Relaxed surfaces of CuInMg23Cd7O32 (P1)

Miller indices refer to the conventional cell with roughly a = 11.6 Å, b = 10.3 Å, c = 10.5 Å, alpha = 59.4°, beta = 90.0°, gamma = 55.8°. A slab's termination, or an adsorbate's site, needn't be the most stable one. Unless it was free, the lattice is the bulk crystal's, which may come from another functional.

A (210) slab (14 Cd, 2 Cu, 2 In, 46 Mg and 64 O atoms), relaxed in r2SCAN with the first 64 atoms held:
128
Lattice="10.5578 0 0 -0.0051 13.4487 0 0 0 24.172" pbc="T T F"
O 9.829 1.549 10.06
O 4.551 1.583 10.067
Mg 2.589 1.71 10.111
Mg 7.876 5.047 10.121
Mg 2.576 5.065 10.094
O 4.545 5.175 10.072
O 9.849 5.183 10.065
O 4.556 8.272 10.066
O 9.847 8.303 10.072
Mg 2.588 8.394 10.083
Mg 7.875 8.391 10.109
Mg 2.624 11.768 10.11
O 4.614 11.903 10.072
O 9.889 11.889 10.069
Mg 7.862 1.724 10.16
In 7.807 11.824 10.204
O 1.952 0.004 10.848
O 1.916 6.737 10.939
O 7.213 6.729 10.927
O 7.133 0.105 10.993
Mg 5.239 6.721 11.045
Mg 5.168 0.044 11.114
Mg 10.54 0.034 11.08
O 2.158 3.386 11.121
Cd 5.211 3.383 11.108
O 7.451 3.397 11.142
Cd 10.473 3.365 11.104
Mg 10.503 6.734 11.057
Cd -0.003 10.057 11.145
O 2.222 10.083 11.137
Cd 5.108 10.061 11.136
O 7.409 10.031 11.176
Cd 2.382 0.003 13.03
O 4.646 0.011 13.014
O 10.349 0.004 12.997
O 4.834 6.722 13.003
Cd 7.834 6.732 13.034
O 10.079 6.739 13.001
Cd 2.597 6.782 12.996
Mg 7.887 3.333 13.063
Mg 2.598 3.36 13.053
Mg 2.593 10.087 13.111
Mg 7.886 10.099 13.11
O 4.566 3.38 13.217
O 9.856 3.371 13.213
O 4.566 10.085 13.241
O 9.854 10.081 13.211
Cu 7.477 0.012 13.607
Mg 5.193 1.662 13.998
Mg 10.497 1.664 14.008
O 7.185 1.813 14.043
O 1.912 4.945 14.025
Mg 5.275 5.043 13.996
Mg 10.476 5.062 13.997
Mg 5.236 8.401 14.031
Mg 10.514 8.399 14.035
O 7.193 11.654 14.028
Mg 5.194 11.81 14
Mg 10.486 11.797 14.016
O 1.922 1.878 14.108
O 7.236 4.897 14.071
O 1.928 8.526 14.095
O 7.202 8.547 14.07
O 1.909 11.598 14.111
O 5.402 6.744 7.221
Cd 7.552 6.738 7.229
O 4.645 0.021 7.3
O 10.234 0.01 7.313
Cd 2.553 0.03 7.376
Cd 8.149 0.082 7.358
O 9.786 3.342 7.417
O 4.545 3.38 7.446
O 9.657 6.744 7.352
Mg 2.683 10.027 7.442
O 4.543 10.099 7.447
O 9.8 10.135 7.411
Mg 7.919 3.332 7.507
Mg 2.684 3.449 7.451
Mg 7.936 10.14 7.456
Cu 2.038 6.739 7.941
Mg 5.178 1.692 8.144
Mg 5.236 5.056 8.139
Mg 10.338 5.078 8.097
Mg 5.243 8.426 8.137
Mg 10.344 8.398 8.101
Mg -0.002 11.727 8.14
Mg 5.156 11.796 8.117
Mg 10.531 1.751 8.176
O 1.83 4.958 8.23
O 1.832 8.524 8.233
O 7.177 11.766 8.185
O 7.175 1.73 8.264
O 1.92 1.887 8.264
O 1.942 11.595 8.268
O 7.175 4.799 8.372
O 7.178 8.714 8.374
O 9.87 1.476 15.873
Mg 7.926 1.555 15.89
O 4.54 1.657 15.931
Mg 7.968 5.105 15.9
O 9.934 5.22 15.884
O 4.57 8.224 15.897
O 9.849 8.35 15.913
O 4.566 11.914 15.877
O 9.808 11.86 15.915
Mg 2.531 1.677 15.988
In 2.508 4.979 16.032
O 4.628 5.093 15.957
Mg 2.621 8.414 15.963
Mg 7.866 8.451 15.964
Mg 2.616 11.783 15.956
Mg 7.818 11.8 15.971
Mg 5.296 0.037 16.642
Mg 5.43 6.714 16.639
Mg 0.105 13.397 16.631
Cd 5.672 3.292 16.651
O 7.289 6.724 16.694
Mg 0.017 6.797 16.691
Cd 0.178 10.134 16.716
Cd 5.274 10.095 16.744
O 1.967 13.431 16.733
O 7.158 0.02 16.767
Cd 10.267 3.316 16.845
O 7.762 3.351 16.789
O 1.909 6.779 16.802
O 7.358 10.105 16.836
O 2.265 10.083 16.88
O 1.884 3.289 16.963

A (110) slab (14 Cd, 2 Cu, 2 In, 46 Mg and 64 O atoms), relaxed in r2SCAN with the first 64 atoms held:
128
Lattice="10.3369 0 0 -4.9518 9.0811 0 0 0 31.6489" pbc="T T F"
O 8.458 0.563 12.038
Cd -0.279 3.191 12.013
O 0.819 5.14 12.047
Cd 2.338 7.727 12.018
Mg 7.009 1.885 12.378
O 7.934 3.654 12.434
Mg -0.608 6.499 12.391
O 0.256 8.267 12.43
Mg 5.083 6.148 13.149
Mg 2.402 1.59 13.167
O -4.285 7.865 13.235
O 3.337 3.324 13.26
Mg 9.763 0.282 13.513
Mg 2.125 4.837 13.531
O 0.499 1.937 13.6
O 3.203 6.493 13.615
O 6.031 1.743 14.077
O -1.615 6.272 14.067
Mg 5.087 0.015 14.215
Mg 7.797 4.532 14.204
O 5.894 4.875 14.373
O 3.188 0.324 14.465
Mg 4.799 3.219 14.589
Mg -2.853 7.735 14.598
Mg 0.221 2.869 15.332
O 1.31 4.513 15.277
Mg 2.898 7.444 15.324
O 4.024 9.07 15.277
O 1.033 8.056 15.628
Cd 7.527 1.574 15.677
O -1.662 3.501 15.651
Cd -0.099 6.123 15.663
Cu 2.408 1.126 15.972
O 4.21 3.397 16.438
Cd 5.513 5.636 16.414
O -3.655 7.575 16.421
Mg 2.632 4.498 16.748
O 0.853 1.724 16.832
O 3.459 6.31 16.806
Mg 5.335 9.016 16.751
Mg -1.967 4.183 17.51
Mg 0.704 8.729 17.464
O -1.024 5.904 17.627
O 6.601 1.373 17.654
Mg -2.3 7.378 17.838
Mg 5.404 2.91 17.871
O -1.19 9.004 17.891
O 6.52 4.539 18.066
Mg 0.709 2.615 18.543
O 1.645 4.348 18.478
O 4.318 8.889 18.453
Mg 3.386 7.148 18.55
O -1.19 2.946 18.829
O 1.477 7.507 18.823
Mg 8.071 1.299 18.954
Mg 0.422 5.84 18.952
In 3.424 0.913 19.617
O 4.605 2.633 19.677
Mg 6.182 5.527 19.725
O -3.031 7.173 19.666
O 4.302 6.174 20.047
O 1.507 1.587 20.051
Cd 3.146 4.272 20.058
Cd -4.576 8.664 20.063
Cd 3.807 0.474 7.73
O 4.99 2.208 7.787
Cu 6.473 6.024 7.799
O -2.48 7.232 7.787
O 1.815 1.141 8.021
Mg 3.981 3.753 8.132
O 4.807 5.435 8.137
Mg -3.898 8.514 8.142
O 7.742 0.631 8.839
Mg -0.852 3.57 8.85
O 0.064 5.206 8.889
Mg 1.794 8.137 8.948
Mg 6.511 2.105 8.971
O 7.607 3.732 9.135
Mg -1.118 6.698 9.06
O -0.08 8.364 9.272
Mg 1.818 1.976 9.745
O 2.759 3.698 9.668
Mg 4.498 6.468 9.74
O 5.395 8.231 9.754
Mg 9.138 0.65 10.147
O -0.085 2.279 10.065
Mg 1.521 5.162 10.128
O 2.603 6.799 10.054
In 7.202 4.785 10.809
Mg 4.588 0.329 10.932
O 5.744 1.948 10.878
O -1.935 6.496 10.913
O 2.717 0.976 11.268
Cd 4.206 3.439 11.277
O 5.298 5.459 11.294
Cd -3.376 8.138 11.268
O 7.362 1.241 20.844
Cd -1.468 3.855 20.778
O -0.277 5.768 20.842
Cd 1.279 8.383 20.786
Mg 5.946 2.605 21.147
Mg -1.732 7.079 21.141
O 6.79 4.385 21.222
O -0.841 8.866 21.243
Mg 1.295 2.252 21.964
O 2.246 3.971 22.023
Mg 4.009 6.777 21.966
O 4.926 8.519 22.063
Mg 8.678 0.955 22.33
Mg 1.039 5.483 22.321
O -0.588 2.602 22.389
O 2.117 7.13 22.393
O 4.933 2.384 22.87
O -2.719 6.932 22.884
Mg 6.628 5.214 23.036
Mg 3.949 0.673 23.051
Mg 3.806 3.924 23.13
Mg -3.83 8.481 23.135
O 2.067 1.016 23.211
O 4.743 5.54 23.237
Mg -0.941 3.69 23.941
Mg 1.758 8.22 23.946
O 7.855 0.634 24.056
O 0.227 5.166 24.053
Cd 6.579 2.272 24.312
O 7.592 4.124 24.337
Cd -1.069 6.791 24.31
O -0.052 8.643 24.331

A (100) slab (14 Cd, 2 Cu, 2 In, 46 Mg and 64 O atoms), relaxed in r2SCAN with the first 63 atoms held:
128
Lattice="10.327 0 0 -4.9315 9.075 0 0 0 31.2389" pbc="T T F"
Cd 8.601 0.835 11.64
Cd 1.055 5.518 11.649
O 2.18 7.438 11.626
O -0.554 2.815 11.69
Mg 4.057 6.747 11.934
Mg 1.351 2.225 11.955
O 2.437 3.873 11.984
O 5.152 8.386 12
Mg 5.897 2.542 12.662
Mg -1.726 7.091 12.683
O 7.005 4.209 12.785
O -0.637 8.749 12.885
Mg -1.441 3.897 13.107
Mg 1.257 8.418 13.116
O 7.125 1.081 13.216
O -0.48 5.616 13.196
O 1.634 1.286 13.661
O 4.31 5.815 13.665
Mg 3.238 4.16 13.756
Mg -4.368 8.701 13.755
O 4.471 2.666 14.021
O -3.171 7.181 14.03
Mg 6.209 5.454 14.119
Mg 3.52 0.937 14.151
O -1.321 3.03 14.849
Mg 8.118 1.271 14.915
Mg 0.487 5.808 14.92
O 1.378 7.572 14.882
O 1.926 4.446 15.223
Cd 3.473 7.106 15.191
O 4.651 9.008 15.236
Cd 0.765 2.525 15.253
O 3.801 0.275 16.002
Cd 5.387 2.847 15.995
O 6.511 4.789 15.994
Cd -2.247 7.407 15.986
Mg -1.939 4.174 16.326
O 6.826 1.242 16.393
O -0.829 5.796 16.376
Mg 0.719 8.728 16.354
Mg 2.659 4.473 17.073
Mg -4.917 9.069 17.085
O 1.07 1.649 17.237
O 3.739 6.151 17.172
Mg 2.986 1.267 17.497
Mg 5.666 5.803 17.472
O 3.883 3.024 17.586
O -3.761 7.556 17.584
O -1.57 3.213 18
O 0.931 7.753 18.043
Mg 7.601 1.609 18.155
Mg -0.101 6.082 18.175
O 8.876 0.1 18.432
O 1.238 4.646 18.426
Mg 0.287 2.898 18.543
In 2.847 7.405 18.578
O 3.064 0.404 19.233
O 5.691 5.002 19.24
Mg 4.873 3.18 19.304
Mg -2.762 7.693 19.298
O 6.445 2.074 19.626
O -1.415 6.256 19.633
Cd 7.752 4.311 19.65
O 2.741 0.818 7.312
Cd 4.426 3.539 7.327
O 5.397 5.406 7.279
Cd -3.18 8.033 7.354
O 5.689 1.901 7.593
O -1.915 6.388 7.637
Mg 4.556 0.404 7.688
Mg 7.161 4.991 7.817
O -0.102 2.223 8.326
O 2.649 6.865 8.447
Mg 9.262 0.591 8.481
Mg 1.718 5.25 8.518
Mg 1.808 1.917 8.614
Mg 4.518 6.469 8.646
O 2.755 3.656 8.754
O 5.493 8.183 8.771
O 0.031 8.392 9.213
O 7.479 3.827 9.29
Mg -1.101 6.788 9.349
Mg 6.435 2.18 9.366
O 7.753 0.746 9.637
O 0.146 5.27 9.634
In -0.908 3.47 9.729
Mg 1.885 8.076 9.722
O 1.857 1.13 10.428
O 4.641 5.594 10.42
Mg 3.762 3.792 10.512
Mg -3.855 8.363 10.525
O 5.105 2.359 10.828
O -2.273 7.274 10.817
Cd 3.918 0.428 10.857
Cu 6.185 4.997 11.296
Cu -0.246 8.872 19.955
Cd 9.824 0.307 20.442
O 0.594 2.247 20.414
Cd 2.109 4.698 20.437
O 3.261 6.7 20.488
Mg 2.462 1.557 20.719
Mg 5.162 6.111 20.748
O 3.587 3.177 20.802
O -4.059 7.744 20.786
Mg 7.004 1.914 21.516
Mg -0.627 6.434 21.478
O 0.512 8.069 21.488
O 8.115 3.552 21.682
Mg -0.324 3.224 21.933
Mg 2.368 7.805 21.92
O 8.259 0.437 21.964
O 0.593 4.963 21.984
O 2.704 0.622 22.473
O 5.459 5.15 22.469
Mg 4.612 0.354 22.593
Mg 4.424 3.457 22.609
Mg -3.248 8.004 22.621
Mg 7.355 4.934 22.742
O 5.583 1.94 22.822
O -2.014 6.544 22.81
Mg 9.365 0.623 23.547
Mg 1.705 5.206 23.538
O -0.167 2.334 23.647
O 2.455 6.932 23.639
Cd 1.892 2.054 23.888
O 2.998 3.858 23.893
Cd 4.494 6.497 23.894
O 5.632 8.274 23.901

A (010) slab (14 Cd, 2 Cu, 2 In, 46 Mg and 64 O atoms), relaxed in r2SCAN with the first 64 atoms held:
128
Lattice="10.5578 0 0 0.0077 11.6113 0 0 0 26.3874" pbc="T T F"
Mg 2.619 1.063 10.64
O 2.171 4.88 10.633
Cd 5.224 4.867 10.636
O 7.463 4.901 10.621
O 4.578 6.976 10.635
O 9.869 6.972 10.645
Mg 7.883 1.064 10.653
O 4.587 1.164 10.658
O 9.856 1.194 10.655
Cd 10.486 4.863 10.654
Mg 2.611 6.812 10.655
Mg 7.9 6.822 10.683
O 2.149 10.741 10.712
Cd 5.295 10.71 10.686
O 7.52 10.702 10.66
Cd 10.406 10.701 10.682
O 1.935 7.87 12.135
O 1.934 2.026 12.191
O 7.218 2.051 12.212
O 7.198 7.805 12.201
Mg 5.246 1.992 12.34
Mg 10.527 1.987 12.337
Mg 2.602 3.873 12.31
Mg 7.875 3.922 12.296
O 4.564 3.829 12.437
Mg 5.206 7.76 12.352
Mg 10.509 7.77 12.35
O 4.587 9.64 12.442
Mg 2.616 9.677 12.354
Mg 7.886 9.651 12.351
O 9.841 3.822 12.472
O 9.854 9.633 12.473
O 7.146 4.757 13.914
Cd 2.566 0.993 14.009
O 4.811 0.96 14.001
Cd 7.888 0.955 13.958
O 10.124 0.962 14.018
O 1.965 4.613 14.015
Mg 10.553 4.845 13.985
Mg 5.181 4.879 13.975
Cd 2.395 6.794 14.012
O 4.659 6.779 14.004
O 10.362 6.762 14.012
Cu 7.489 7.372 14.003
O 1.953 10.498 14.015
O 7.214 10.51 14.006
Mg 5.243 10.628 14.009
Mg 10.537 10.615 14.022
O 4.631 3.839 15.567
O 9.907 3.836 15.58
In 7.825 3.972 15.645
O 4.589 9.638 15.562
O 9.843 9.645 15.57
Mg 0.007 1.958 15.695
Mg 5.209 1.959 15.676
Mg 2.642 3.878 15.701
Mg 5.212 7.768 15.653
Mg 10.504 7.784 15.666
Mg 2.617 9.694 15.698
Mg 7.874 9.668 15.68
O 1.969 2.033 15.842
O 7.203 1.987 15.794
O 7.21 7.796 15.808
O 1.927 7.879 15.865
O 1.882 4.711 7.348
O 7.194 4.688 7.333
O 7.17 10.422 7.332
O 1.96 10.736 7.252
O 4.832 0.88 7.391
Cd 7.721 0.864 7.372
O 9.822 0.959 7.397
Mg 0.009 4.914 7.424
Mg 5.324 4.888 7.429
Cd 2.7 6.619 7.359
O 4.812 6.727 7.394
Cd 7.887 6.68 7.389
O 10.005 6.724 7.379
Mg 5.303 10.675 7.378
Mg 0.064 10.872 7.384
Cu 2.988 1.001 7.811
O 4.542 3.821 8.825
O 9.844 3.819 8.831
O 9.939 9.664 8.786
Mg 5.221 1.977 8.948
Mg 10.487 1.963 8.902
Mg 2.567 3.807 8.922
Mg 7.883 3.858 8.946
Mg 10.483 7.774 8.93
O 4.624 9.595 8.85
Mg 7.94 9.68 8.936
In 2.547 9.767 8.904
Mg 5.304 7.754 8.971
O 1.883 1.967 9.064
O 7.172 2.05 9.129
O 1.918 7.789 9.057
O 7.259 7.845 9.124
Mg 2.606 1.033 17.429
Mg 7.882 1.015 17.413
O 4.581 1.183 17.374
O 9.849 1.187 17.361
O 2.228 4.905 17.384
Cd 5.123 4.914 17.44
Cd 10.557 4.929 17.448
Mg 2.594 6.873 17.417
Mg 7.88 6.877 17.405
O 4.572 7.01 17.378
O 9.852 6.985 17.383
O 2.192 10.716 17.375
Cd 5.21 10.686 17.396
O 7.455 10.703 17.354
Cd 10.507 10.69 17.384
O 7.419 4.934 17.459
O 1.923 2.029 18.948
O 7.215 2.035 18.92
Mg 0.047 2.121 18.877
Mg 5.334 2.123 18.884
Mg 2.697 3.752 18.903
Mg 7.98 3.76 18.931
O 7.211 7.859 18.931
Mg 0.051 7.962 18.878
Mg 5.332 7.964 18.881
Mg 2.695 9.572 18.879
Mg 7.981 9.587 18.867
O 1.928 7.84 18.964
O 4.566 3.821 19.208
O 9.85 3.835 19.167
O 4.561 9.663 19.185
O 9.845 9.668 19.171
